Relaxed structures from a DFT study of these cases:
- tetraisopropoxohafnium adsorbed on a full inhibitor layer of bis(dimethylamino)dimethylsilane (bound by SiMe2(NMe2)2 → SiC4H12N* + C2H6N*; 1.3 per nm²) on bare W(110)
- the reaction Hf(OiPr)4 → C12H27HfO4* + H* (by C-H scission; Hf(OiPr)4 = tetraisopropoxohafnium) at a full inhibitor layer of bis(dimethylamino)dimethylsilane (bound by SiMe2(NMe2)2 → SiC4H12N* + C2H6N*; 1.3 per nm²) on bare W(110)
- the reaction [C2H6N]* + Hf(OiPr)4 → OiPr* + [C2H6N]Hf(OiPr)3 (Hf(OiPr)4 = tetraisopropoxohafnium) at a full inhibitor layer of bis(dimethylamino)dimethylsilane (bound by SiMe2(NMe2)2 → SiC4H12N* + C2H6N*; 1.3 per nm²) on bare W(110)
- the reaction Hf(OiPr)4 → Hf(OiPr)3* + OiPr* (Hf(OiPr)4 = tetraisopropoxohafnium) at a full inhibitor layer of bis(dimethylamino)dimethylsilane (bound by SiMe2(NMe2)2 → SiC4H12N* + C2H6N*; 1.3 per nm²) on bare W(110)
- tetraisopropoxohafnium adsorbed on a full inhibitor layer of bis(dimethylamino)dimethylsilane (bound by SiMe2(NMe2)2 → SiC4H12N* + C2H6N*; 1.3 per nm²), less one molecule per cell, on bare W(110)
- the reaction Hf(OiPr)4 → Hf(OiPr)3* + OiPr* (Hf(OiPr)4 = tetraisopropoxohafnium) at a full inhibitor layer of bis(dimethylamino)dimethylsilane (bound by SiMe2(NMe2)2 → SiC4H12N* + C2H6N*; 1.3 per nm²), less one molecule per cell, on bare W(110)

They can include metastable forms and reference structures, such as a clean host or a free molecule. Learned potentials proposed many of the starting structures, and made any amorphous part.

A slab (C24H64HfN4O4Si2W84), relaxed in r2SCAN+rVV10 with the first 42 atoms held:
183
Lattice="12.9382 0 0 -5.9863 11.47 0 0 0 30" pbc="T T F"
W 3.862 0.273 6
W 11.586 0.819 6
W 6.373 1.365 6
W 1.159 1.912 6
W 8.883 2.458 6
W 3.669 3.004 6
W -1.545 3.55 6
W 6.179 4.096 6
W 0.965 4.643 6
W 8.69 5.189 6
W 3.476 5.735 6
W -1.738 6.281 6
W 5.986 6.827 6
W 0.772 7.374 6
W 8.497 7.92 6
W 3.283 8.466 6
W -1.931 9.012 6
W 5.793 9.558 6
W 0.579 10.104 6
W -4.635 10.651 6
W 3.09 11.197 6
W 0 0 8.235
W 7.724 0.546 8.235
W 2.51 1.092 8.235
W 10.235 1.639 8.235
W 5.021 2.185 8.235
W -0.193 2.731 8.235
W 7.531 3.277 8.235
W 2.317 3.823 8.235
W 10.042 4.37 8.235
W 4.828 4.916 8.235
W -0.386 5.462 8.235
W 7.338 6.008 8.235
W 2.124 6.554 8.235
W -3.09 7.101 8.235
W 4.635 7.647 8.235
W -0.579 8.193 8.235
W 7.145 8.739 8.235
W 1.931 9.285 8.235
W -3.283 9.832 8.235
W 4.441 10.378 8.235
W -0.772 10.924 8.235
W 3.872 0.271 10.447
W 11.574 0.798 10.473
W 6.381 1.38 10.498
W 1.149 1.931 10.462
W 8.874 2.444 10.48
W 3.669 2.994 10.479
W -1.543 3.55 10.451
W 6.184 4.099 10.492
W 0.971 4.644 10.475
W 8.689 5.197 10.484
W 3.47 5.719 10.477
W -1.728 6.298 10.475
W 5.988 6.835 10.461
W 0.787 7.382 10.46
W 8.484 7.908 10.476
W 3.299 8.479 10.469
W -1.932 9.004 10.473
W 5.79 9.557 10.471
W 0.572 10.107 10.473
W -4.64 10.647 10.461
W 3.075 11.192 10.489
W 2.503 1.08 12.622
W 10.241 1.634 12.595
W -0.198 2.694 12.601
W 10.098 4.375 12.583
W 4.79 4.921 12.588
W -0.359 5.456 12.585
W 2.106 6.582 12.614
W 4.642 7.633 12.596
W 7.163 8.711 12.622
W 1.894 9.279 12.648
W -3.308 9.858 12.597
W -0.792 10.93 12.584
W 6.951 11.455 12.617
W 7.728 0.578 12.743
W 5.006 2.201 12.704
W 7.497 3.317 12.707
W 7.422 6.018 12.711
W -3.041 7.088 12.725
W -0.605 8.224 12.732
W 2.3 3.838 12.789
W 4.467 10.377 12.778
N 7.615 4.687 14.463
N -1.842 7.701 14.484
H 9.774 4.547 14.712
H 7.697 1.442 14.763
H -2.805 9.602 14.799
Si 3.025 1.97 14.898
H 5.623 2.419 14.925
H -1.049 5.77 14.858
Si 2.496 10.344 14.871
H 0.285 2.625 15.011
H 5.565 4.775 14.955
N 4.345 10.318 15.045
N 2.176 3.612 15.063
H 4.318 8.199 15.175
C 8.831 4.688 15.28
H 10.688 0.913 15.372
C 6.538 4.874 15.443
C -1.276 6.699 15.401
C -2.366 8.76 15.36
C 7.914 0.598 15.466
H 0.251 4.356 15.455
H 5.899 8.955 15.468
C 4.776 2.149 15.588
C 0.807 3.425 15.562
H 3.794 4.873 15.573
C 4.823 9.056 15.638
H 6.085 11.325 15.656
H 2.198 5.592 15.77
H 8.945 5.638 15.819
C 4.998 11.412 15.775
C 2.777 4.668 15.89
H 6.603 5.871 15.901
H -0.357 7.072 15.869
H 6.994 0.448 16.03
H 5.024 1.176 16.016
H 8.805 3.866 16.011
H -3.142 8.358 16.022
H -1.563 9.201 15.97
H 1.218 0.682 16.13
H 8.671 1.019 16.131
H 6.6 4.123 16.241
H -1.991 6.433 16.192
H 2.11 8.241 16.231
C 2.273 0.905 16.286
C 1.856 9.297 16.325
H 0.767 9.381 16.327
H -3.177 11.424 16.304
H 4.785 2.891 16.39
H 0.819 3.128 16.618
H 4.616 9.036 16.715
H 4.752 11.365 16.846
H -1.411 4.13 16.918
H 2.771 4.381 16.951
H 7.589 8.777 17.03
H 2.402 1.383 17.267
H 2.232 9.676 17.284
H 10.284 2.196 17.845
H 6.931 2.59 17.789
H -0.905 1.982 18.033
C -1.564 4.046 18.003
H 5.118 4.468 18.019
O 8.41 7.282 18.136
C 7.768 8.538 18.089
H -3.301 9.615 18.181
C 11.174 2.58 18.347
O 10.214 4.77 18.32
H -0.244 5.7 18.437
H 5.815 7.665 18.393
H 0.545 4.116 18.525
H -4.716 10.593 18.594
C -0.38 4.658 18.733
C -4.266 9.602 18.689
C 6.785 2.372 18.85
C 6.436 8.457 18.817
H 5.89 9.401 18.752
H 6.052 1.566 18.934
H 4.219 3.384 19.1
C 4.998 4.15 19.057
Hf 8.834 5.739 19.23
H 7.735 2.021 19.259
H 11.042 2.461 19.427
O 7.295 4.621 19.495
C 6.318 3.616 19.589
H 4.672 5.013 19.641
H -4.097 9.391 19.748
H -0.563 4.625 19.81
H 6.607 8.233 19.875
H 6.195 3.367 20.653
O 9.448 6.331 20.943
H -0.915 6.521 21.623
H -2.338 8.65 21.573
C -2.981 6.695 22.201
H -3.994 8.601 22.201
H -1.613 5.027 22.269
C -2.985 8.208 22.334
C -1.589 6.112 22.379
H 9.293 6.269 22.967
H -2.622 8.512 23.318
H -1.19 6.351 23.366

A slab (C24H64HfN4O4Si2W84), relaxed in r2SCAN+rVV10 with the first 42 atoms held:
183
Lattice="12.9382 0 0 -5.9863 11.47 0 0 0 30" pbc="T T F"
W 3.862 0.273 6
W 11.586 0.819 6
W 6.373 1.365 6
W 1.159 1.912 6
W 8.883 2.458 6
W 3.669 3.004 6
W -1.545 3.55 6
W 6.179 4.096 6
W 0.965 4.643 6
W 8.69 5.189 6
W 3.476 5.735 6
W -1.738 6.281 6
W 5.986 6.827 6
W 0.772 7.374 6
W 8.497 7.92 6
W 3.283 8.466 6
W -1.931 9.012 6
W 5.793 9.558 6
W 0.579 10.104 6
W -4.635 10.651 6
W 3.09 11.197 6
W 0 0 8.235
W 7.724 0.546 8.235
W 2.51 1.092 8.235
W 10.235 1.639 8.235
W 5.021 2.185 8.235
W -0.193 2.731 8.235
W 7.531 3.277 8.235
W 2.317 3.823 8.235
W 10.042 4.37 8.235
W 4.828 4.916 8.235
W -0.386 5.462 8.235
W 7.338 6.008 8.235
W 2.124 6.554 8.235
W -3.09 7.101 8.235
W 4.635 7.647 8.235
W -0.579 8.193 8.235
W 7.145 8.739 8.235
W 1.931 9.285 8.235
W -3.283 9.832 8.235
W 4.441 10.378 8.235
W -0.772 10.924 8.235
W 3.872 0.271 10.447
W 11.575 0.797 10.474
W 6.381 1.38 10.498
W 1.15 1.932 10.462
W 8.875 2.444 10.48
W 3.668 2.994 10.479
W -1.544 3.551 10.45
W 6.184 4.099 10.492
W 0.971 4.645 10.476
W 8.689 5.197 10.484
W 3.469 5.718 10.478
W -1.728 6.297 10.475
W 5.988 6.835 10.461
W 0.787 7.383 10.461
W 8.484 7.909 10.475
W 3.298 8.479 10.47
W -1.932 9.003 10.472
W 5.79 9.556 10.471
W 0.573 10.107 10.474
W -4.64 10.648 10.463
W 3.075 11.192 10.488
W 2.505 1.085 12.627
W 10.238 1.634 12.595
W -0.198 2.695 12.601
W 10.098 4.378 12.583
W 4.791 4.92 12.588
W -0.36 5.459 12.584
W 2.104 6.583 12.614
W 4.641 7.632 12.595
W 7.164 8.71 12.622
W -3.309 9.857 12.596
W -0.794 10.93 12.583
W 6.953 11.457 12.616
W 7.728 0.579 12.739
W 5.007 2.201 12.702
W 7.497 3.314 12.708
W 7.421 6.019 12.709
W -3.043 7.091 12.725
W -0.606 8.223 12.732
W 1.897 9.282 12.653
W 2.299 3.837 12.791
W 4.468 10.377 12.778
N 7.612 4.685 14.459
N -1.845 7.709 14.484
H 9.769 4.526 14.711
H 7.691 1.419 14.797
H -2.792 9.62 14.795
Si 3.021 1.971 14.909
H 5.612 2.42 14.947
H 5.561 4.773 14.949
H -1.06 5.775 14.864
Si 2.526 10.347 14.876
H 0.283 2.614 15.021
N 4.376 10.341 15.042
N 2.167 3.614 15.065
H 4.384 8.222 15.19
C 8.828 4.687 15.276
H 10.678 0.944 15.364
H 0.234 4.351 15.437
C 6.535 4.883 15.435
C -1.286 6.706 15.405
C -2.357 8.775 15.357
C 7.916 0.578 15.5
H 5.955 9.005 15.461
C 4.768 2.156 15.613
C 0.797 3.427 15.562
H 3.781 4.879 15.571
C 4.879 9.091 15.641
H 6.104 11.388 15.619
H 2.184 5.598 15.759
H 8.95 5.643 15.801
C 5.018 11.45 15.759
C 2.763 4.675 15.887
H 6.596 5.887 15.876
H -0.367 7.078 15.874
H 5.015 1.186 16.047
H 8.793 3.876 16.017
H -3.133 8.381 16.024
H -1.548 9.213 15.962
H 6.995 0.409 16.061
H 1.208 0.691 16.149
H 8.664 1.005 16.174
H 6.597 4.143 16.243
H -2.004 6.445 16.194
H 2.187 8.19 16.15
C 2.262 0.919 16.304
C 1.931 9.238 16.3
H 0.841 9.313 16.341
H -3.185 11.439 16.337
H 4.776 2.902 16.412
H 0.806 3.147 16.622
H 4.682 9.079 16.719
H 4.793 11.395 16.835
H -1.477 4.08 16.907
H 2.755 4.395 16.95
H 7.681 8.927 17.042
H 2.387 1.41 17.279
H 2.335 9.575 17.264
H 10.265 2.155 17.924
H 6.905 2.705 17.883
C -1.634 4.041 17.995
H 5.123 4.617 17.993
H -0.918 2 18.119
O 8.389 7.321 18.07
C 7.838 8.622 18.087
H -3.161 9.562 18.232
O 10.122 4.746 18.272
C 11.144 2.587 18.406
H -0.357 5.748 18.354
H 5.836 7.858 18.356
H 0.468 4.19 18.531
C -0.471 4.719 18.701
C -4.125 9.586 18.743
H -4.505 10.609 18.709
C 6.499 8.598 18.808
H 6.011 9.575 18.77
C 6.704 2.508 18.94
H 5.946 1.724 19.001
C 4.95 4.326 19.032
H 4.155 3.577 19.056
Hf 8.81 5.798 19.197
H 7.624 2.141 19.399
H 11.014 2.514 19.49
C 6.233 3.776 19.635
O 7.237 4.758 19.57
H 4.616 5.209 19.581
H -0.665 4.737 19.777
H -3.971 9.299 19.787
H 6.647 8.331 19.859
H 6.055 3.55 20.696
O 9.534 6.446 20.845
H -0.808 7.015 21.105
H -1.767 8.502 21.101
C -1.501 7.623 21.69
C -2.74 6.812 22.029
H -1.718 4.933 22.264
H -3.427 7.438 22.615
H -0.992 7.954 22.598
C -2.407 5.565 22.831
H 9.626 4.992 23.036
H -1.936 5.825 23.78

A slab (C12H36N4Si2W84), relaxed in r2SCAN+rVV10 with the first 42 atoms held:
138
Lattice="12.9382 0 0 -5.9863 11.47 0 0 0 25" pbc="T T F"
W 3.862 0.273 6
W 11.586 0.819 6
W 6.373 1.365 6
W 1.159 1.912 6
W 8.883 2.458 6
W 3.669 3.004 6
W -1.545 3.55 6
W 6.179 4.096 6
W 0.965 4.643 6
W 8.69 5.189 6
W 3.476 5.735 6
W -1.738 6.281 6
W 5.986 6.827 6
W 0.772 7.374 6
W 8.497 7.92 6
W 3.283 8.466 6
W -1.931 9.012 6
W 5.793 9.558 6
W 0.579 10.104 6
W -4.635 10.651 6
W 3.09 11.197 6
W 0 0 8.235
W 7.724 0.546 8.235
W 2.51 1.092 8.235
W 10.235 1.639 8.235
W 5.021 2.185 8.235
W -0.193 2.731 8.235
W 7.531 3.277 8.235
W 2.317 3.823 8.235
W 10.042 4.37 8.235
W 4.828 4.916 8.235
W -0.386 5.462 8.235
W 7.338 6.008 8.235
W 2.124 6.554 8.235
W -3.09 7.101 8.235
W 4.635 7.647 8.235
W -0.579 8.193 8.235
W 7.145 8.739 8.235
W 1.931 9.285 8.235
W -3.283 9.832 8.235
W 4.441 10.378 8.235
W -0.772 10.924 8.235
W 3.871 0.275 10.484
W 11.586 0.807 10.46
W 6.373 1.388 10.46
W 1.167 1.92 10.487
W 8.872 2.453 10.465
W 3.66 2.995 10.483
W -1.542 3.54 10.457
W 6.18 4.105 10.489
W 0.963 4.643 10.465
W 8.683 5.19 10.489
W 3.468 5.726 10.476
W -1.729 6.29 10.468
W 5.984 6.834 10.468
W 0.788 7.402 10.478
W 8.481 7.905 10.465
W 3.277 8.475 10.471
W -1.922 9.004 10.487
W 5.796 9.551 10.463
W 0.571 10.114 10.505
W -4.626 10.65 10.465
W 3.088 11.179 10.468
W 7.706 0.615 12.635
W 10.215 1.629 12.616
W -0.222 2.684 12.618
W 10.084 4.351 12.58
W 4.775 4.927 12.612
W -0.365 5.456 12.564
W 2.121 6.596 12.606
W 4.658 7.626 12.601
W 7.162 8.704 12.62
W -3.289 9.817 12.571
W 4.462 10.385 12.611
W 6.931 11.457 12.602
W 2.508 1.061 12.716
W 4.998 2.227 12.673
W 7.416 6.014 12.715
W -3.035 7.057 12.709
W -0.614 8.224 12.738
W -0.77 10.925 12.68
W 7.466 3.303 12.752
W 2.263 3.85 12.755
W 1.936 9.266 12.787
N 7.566 4.679 14.472
N -1.867 7.573 14.505
H 1.854 0.134 14.604
H 9.712 4.54 14.719
Si 3.349 2.373 14.824
H -0.626 5.86 14.784
H -2.965 9.358 14.919
H 4.137 10.566 14.892
H 0.388 2.4 14.971
N 2.074 3.702 15.024
H 5.507 4.71 14.972
N 2.256 9.565 15.038
Si 1.36 11.19 14.958
H -1.104 10.51 15.081
H 4.219 8.805 15.244
C 2.399 0.781 15.342
C 8.775 4.664 15.294
H 0.04 4.093 15.393
C 6.481 4.878 15.442
C -1.284 6.532 15.356
C -2.597 8.457 15.429
C 3.659 9.726 15.434
C 0.758 3.282 15.518
H 3.415 5.282 15.466
H 1.702 5.688 15.54
H 0.665 8.318 15.594
H 3.134 0.122 15.801
C 2.437 4.912 15.771
H 8.879 5.606 15.849
H 6.509 5.9 15.842
H 2.276 7.611 15.78
H -3.47 7.941 15.844
C -0.313 10.858 15.763
H -2.038 5.915 15.852
C 1.687 8.524 15.898
H 9.221 1.045 16.031
H 8.749 3.828 16.005
H 1.63 1.032 16.075
H -0.656 6.977 16.138
H 5.326 0.312 16.217
H 5.471 2.305 16.192
C 8.19 0.792 16.283
H 6.575 4.172 16.274
H -1.958 8.786 16.257
H 7.631 1.73 16.35
C 4.44 2.601 16.366
H 3.745 9.985 16.499
H 0.798 3.014 16.584
H -0.242 10.108 16.555
H 4.448 3.637 16.697
H 2.428 4.723 16.854
H 1.712 8.827 16.955
H 4.028 1.991 17.175
H 8.164 0.311 17.269

A slab (C24H64HfN4O4Si2W84), relaxed in r2SCAN+rVV10 with the first 42 atoms held:
183
Lattice="12.9382 0 0 -5.9863 11.47 0 0 0 30" pbc="T T F"
W 3.862 0.273 6
W 11.586 0.819 6
W 6.373 1.365 6
W 1.159 1.912 6
W 8.883 2.458 6
W 3.669 3.004 6
W -1.545 3.55 6
W 6.179 4.096 6
W 0.965 4.643 6
W 8.69 5.189 6
W 3.476 5.735 6
W -1.738 6.281 6
W 5.986 6.827 6
W 0.772 7.374 6
W 8.497 7.92 6
W 3.283 8.466 6
W -1.931 9.012 6
W 5.793 9.558 6
W 0.579 10.104 6
W -4.635 10.651 6
W 3.09 11.197 6
W 0 0 8.235
W 7.724 0.546 8.235
W 2.51 1.092 8.235
W 10.235 1.639 8.235
W 5.021 2.185 8.235
W -0.193 2.731 8.235
W 7.531 3.277 8.235
W 2.317 3.823 8.235
W 10.042 4.37 8.235
W 4.828 4.916 8.235
W -0.386 5.462 8.235
W 7.338 6.008 8.235
W 2.124 6.554 8.235
W -3.09 7.101 8.235
W 4.635 7.647 8.235
W -0.579 8.193 8.235
W 7.145 8.739 8.235
W 1.931 9.285 8.235
W -3.283 9.832 8.235
W 4.441 10.378 8.235
W -0.772 10.924 8.235
W 8.874 2.45 10.447
W -1.536 3.551 10.438
W 3.854 0.284 10.46
W 11.597 0.811 10.472
W 6.383 1.359 10.453
W 1.158 1.91 10.508
W 3.659 2.996 10.466
W 6.182 4.109 10.484
W 0.956 4.633 10.461
W 8.683 5.205 10.477
W 3.478 5.726 10.47
W -1.73 6.293 10.464
W 5.996 6.849 10.489
W 0.789 7.391 10.473
W 8.484 7.907 10.486
W 3.286 8.462 10.458
W -1.924 9.01 10.49
W 5.794 9.563 10.479
W 0.576 10.105 10.488
W -4.638 10.64 10.498
W 3.075 11.172 10.463
W 10.2 1.629 12.525
W 10.077 4.37 12.554
W 4.807 4.937 12.582
W -0.364 5.426 12.571
W 2.124 6.569 12.585
W 4.672 7.63 12.634
W -3.294 9.83 12.601
W 4.445 10.361 12.592
W 7.702 0.61 12.664
W 2.562 1.078 12.69
W 5.013 2.226 12.677
W -0.184 2.706 12.684
W 7.485 3.331 12.662
W 2.289 3.814 12.735
W -3.041 7.074 12.715
W -0.604 8.216 12.733
W 7.154 8.723 12.746
W 1.92 9.26 12.733
W -0.746 10.903 12.695
W 6.898 11.447 12.728
W 7.408 6.034 12.807
O -0.326 1.435 14.384
N 7.671 4.524 14.444
H 1.948 0.248 14.508
H 8.332 1.559 14.459
N -1.802 7.568 14.475
H 9.855 4.576 14.554
H 10.573 1.3 14.752
H -0.947 5.62 14.762
Si 3.698 2.361 14.862
H -2.692 9.468 14.885
Si 0.661 10.9 14.855
N 2.581 3.856 14.974
N 1.906 9.524 14.974
H 3.641 10.698 14.972
H 5.704 4.193 15.06
C 8.934 4.377 15.149
H 4.186 5.277 15.091
C 2.523 0.89 15.238
C 7.737 0.981 15.224
H 2.565 5.917 15.231
C 11.537 1.374 15.323
C -1.367 6.464 15.336
H 0.787 2.86 15.392
H 0.386 8.171 15.41
C -2.298 8.584 15.401
C 6.659 4.439 15.503
C 3.199 5.07 15.503
H 2.009 7.5 15.479
H 3.89 9.006 15.45
C 3.212 9.86 15.528
H 5.735 10.709 15.534
H 7.028 1.712 15.609
H 9.015 3.375 15.577
H -1.459 3.515 15.649
H 3.156 0.153 15.736
H 0.767 4.593 15.722
C 1.405 8.374 15.717
C 1.369 3.682 15.777
H 1.741 1.228 15.915
H 9.001 5.123 15.938
H -2.212 6.064 15.897
Hf 7.329 8.168 15.948
H 8.471 0.73 15.995
H -3.07 8.155 16.047
H 6.599 5.37 16.072
H -0.61 6.783 16.063
H -1.5 8.945 16.053
C 11.704 0.134 16.16
C 11.461 2.591 16.227
H 6.913 3.641 16.212
C 4.45 2.457 16.634
H 3.265 5.022 16.596
H 3.122 10.153 16.583
C -0.093 10.85 16.624
H 12.659 0.205 16.671
O 5.593 7.818 16.666
H -1.076 11.312 16.662
H 5.361 1.879 16.753
H 10.53 2.545 16.795
H 1.627 3.497 16.832
H 1.446 8.551 16.802
H 10.91 0.052 16.904
H -0.655 2.595 16.945
H 4.674 3.48 16.928
O 8.343 6.797 16.924
O -4.989 9.623 17.032
H -0.189 9.842 17.022
H 3.648 7.446 17.063
H 3.713 2.061 17.342
H 0.56 11.405 17.306
H 1.54 0.053 17.47
H -2.57 4.962 17.57
H 5.122 5.428 17.613
C 4.591 7.529 17.617
H -2.484 9.985 17.715
H -2.978 7.349 18.046
C -4.546 10.564 17.99
C 9.1 6.667 18.12
H 4.358 9.617 18.148
H 8.797 4.534 18.267
C 9.624 5.247 18.312
C 4.859 6.209 18.323
C -3.174 10.193 18.529
C 4.47 8.65 18.636
H 6.396 10.956 18.749
H 3.971 5.891 18.875
H 5.679 6.317 19.03
H 7.694 7.951 19.143
C -5.543 10.75 19.125
H -2.767 11.022 19.113
H -3.232 9.316 19.174
H 10.09 5.169 19.297
C 8.272 7.05 19.338
H 3.604 8.483 19.281
H 5.363 8.684 19.261
H 7.587 6.241 19.596
H 0.76 0.123 19.745
H 7.352 9.867 19.764
H 8.92 7.227 20.2

A slab (C24H64HfN4O4Si2W84), relaxed in r2SCAN+rVV10 with the first 42 atoms held:
183
Lattice="12.9382 0 0 -5.9863 11.47 0 0 0 30" pbc="T T F"
W 3.862 0.273 6
W 11.586 0.819 6
W 6.373 1.365 6
W 1.159 1.912 6
W 8.883 2.458 6
W 3.669 3.004 6
W -1.545 3.55 6
W 6.179 4.096 6
W 0.965 4.643 6
W 8.69 5.189 6
W 3.476 5.735 6
W -1.738 6.281 6
W 5.986 6.827 6
W 0.772 7.374 6
W 8.497 7.92 6
W 3.283 8.466 6
W -1.931 9.012 6
W 5.793 9.558 6
W 0.579 10.104 6
W -4.635 10.651 6
W 3.09 11.197 6
W 0 0 8.235
W 7.724 0.546 8.235
W 2.51 1.092 8.235
W 10.235 1.639 8.235
W 5.021 2.185 8.235
W -0.193 2.731 8.235
W 7.531 3.277 8.235
W 2.317 3.823 8.235
W 10.042 4.37 8.235
W 4.828 4.916 8.235
W -0.386 5.462 8.235
W 7.338 6.008 8.235
W 2.124 6.554 8.235
W -3.09 7.101 8.235
W 4.635 7.647 8.235
W -0.579 8.193 8.235
W 7.145 8.739 8.235
W 1.931 9.285 8.235
W -3.283 9.832 8.235
W 4.441 10.378 8.235
W -0.772 10.924 8.235
W 6.373 1.371 10.438
W 8.876 2.454 10.449
W -1.538 3.546 10.442
W 3.086 11.167 10.442
W 3.868 0.277 10.492
W 11.596 0.809 10.473
W 1.16 1.905 10.513
W 3.656 2.997 10.468
W 6.182 4.111 10.487
W 0.957 4.631 10.455
W 8.679 5.202 10.482
W 3.476 5.731 10.467
W -1.735 6.287 10.459
W 5.996 6.849 10.489
W 0.786 7.392 10.474
W 8.481 7.907 10.485
W 3.281 8.466 10.459
W -1.927 9.006 10.493
W 5.798 9.563 10.477
W 0.569 10.106 10.49
W -4.632 10.643 10.505
W 10.066 4.357 12.549
W 7.708 0.608 12.593
W 10.171 1.623 12.553
W 4.803 4.939 12.578
W -0.368 5.424 12.561
W 2.131 6.585 12.58
W 4.678 7.627 12.63
W -3.313 9.829 12.607
W 4.438 10.365 12.582
W 2.547 1.095 12.725
W 5.007 2.238 12.676
W -0.2 2.707 12.681
W 7.484 3.29 12.7
W 2.278 3.832 12.725
W -3.04 7.064 12.711
W -0.604 8.202 12.708
W 7.163 8.717 12.746
W 1.908 9.256 12.747
W -0.781 10.912 12.701
W 6.9 11.445 12.739
W 7.413 6.022 12.813
O -0.353 1.442 14.381
H 1.914 0.295 14.53
N 7.671 4.534 14.451
N -1.728 7.451 14.467
H 9.846 4.583 14.552
H -0.807 5.485 14.609
H 10.561 1.253 14.817
H -1.369 10.659 14.795
Si 3.637 2.445 14.853
H 3.879 10.487 14.896
Si 1.214 11.208 14.852
N 2.543 3.951 14.975
H 5.69 4.202 15.011
N 2.01 9.542 14.987
H 4.17 5.344 15.105
H -2.735 9.226 15.059
C 8.935 4.371 15.158
H 2.56 6.034 15.16
C -1.187 6.327 15.225
C 2.447 0.983 15.255
H 3.945 8.743 15.258
C 11.54 1.366 15.356
H 0.729 2.988 15.365
C 3.39 9.664 15.439
C 6.642 4.403 15.485
C 3.163 5.175 15.486
C -2.31 8.317 15.49
H 0.319 8.434 15.484
C -0.542 10.962 15.476
H 9.014 3.355 15.552
H -1.489 3.51 15.645
H 5.839 10.717 15.595
H 3.041 0.272 15.826
C 1.335 3.776 15.781
H 0.76 4.702 15.774
H -1.958 5.864 15.848
H 1.845 7.614 15.802
C 1.331 8.576 15.845
H 5.144 0.438 15.907
H 1.625 1.341 15.869
H -0.368 6.641 15.883
Hf 7.344 8.239 15.941
H 9.023 5.104 15.963
H -3.085 7.762 16.022
H 6.869 3.556 16.141
H 6.593 5.304 16.101
C 11.773 0.146 16.212
C 11.456 2.599 16.241
H 8.982 0.868 16.262
H -1.574 8.605 16.251
H -0.544 10.213 16.266
C 7.916 0.669 16.356
H 7.408 1.632 16.429
H 3.433 9.917 16.503
C 4.403 2.562 16.634
H 3.189 5.165 16.583
H 12.725 0.263 16.723
H 5.358 2.06 16.769
H 10.535 2.549 16.826
H 1.595 3.538 16.825
O 5.653 8.155 16.839
H -0.648 2.631 16.945
H 4.554 3.601 16.925
O 8.164 6.759 16.927
H 1.317 8.92 16.892
O -4.713 9.685 16.857
H 10.986 0.034 16.959
H 3.71 7.64 17.094
H 7.738 0.119 17.289
H 3.689 2.119 17.336
H -2.277 10.413 17.546
H 1.496 0.094 17.595
H 5.161 5.673 17.625
C 4.612 7.761 17.708
H -2.391 5.73 17.935
C -4.398 10.526 17.944
H 8.635 4.239 17.978
H -2.546 7.475 18.177
C 8.51 6.384 18.253
H 4.234 9.81 18.338
H 7.012 4.8 18.385
C 4.92 6.43 18.369
C -2.96 10.33 18.392
C -2.927 6.505 18.489
C 8.07 4.959 18.573
C 4.342 8.816 18.771
H 6.546 10.512 18.767
H 4.055 6.087 18.943
H 7.994 7.072 18.94
H -2.83 9.352 18.859
H 5.765 6.534 19.052
C -5.37 10.321 19.091
H -2.69 11.096 19.123
H 3.421 8.573 19.307
H 5.16 8.844 19.493
H 7.628 9.292 19.457
H 8.267 4.751 19.628
H -2.708 6.37 19.551
H -5.132 10.996 19.917
